Relaxed crystal structures

Sm2TlTe (Cmcm), relaxed in HSE06:
{"group": "Cmcm", "cell": {"a": 4.547, "b": 24.14, "c": 4.394}, "sites": [["Sm", "4c", 0, 0.0643, 0.25], ["Sm", "4c", 0, 0.3221, 0.25], ["Tl", "4c", 0, 0.455, 0.25], ["Te", "4c", 0, 0.1922, 0.25]]}

Sm2TlTe (Fm-3m), relaxed in HSE06:
{"group": "Fm-3m", "cell": {"a": 7.713}, "sites": [["Sm", "8c", 0.25, 0.25, 0.25], ["Tl", "4a", 0, 0, 0], ["Te", "4b", 0.5, 0.5, 0.5]]}

SmTe (Pm-3m), relaxed in HSE06:
{"group": "Pm-3m", "cell": {"a": 3.83}, "sites": [["Sm", "1a", 0, 0, 0], ["Te", "1b", 0.5, 0.5, 0.5]]}
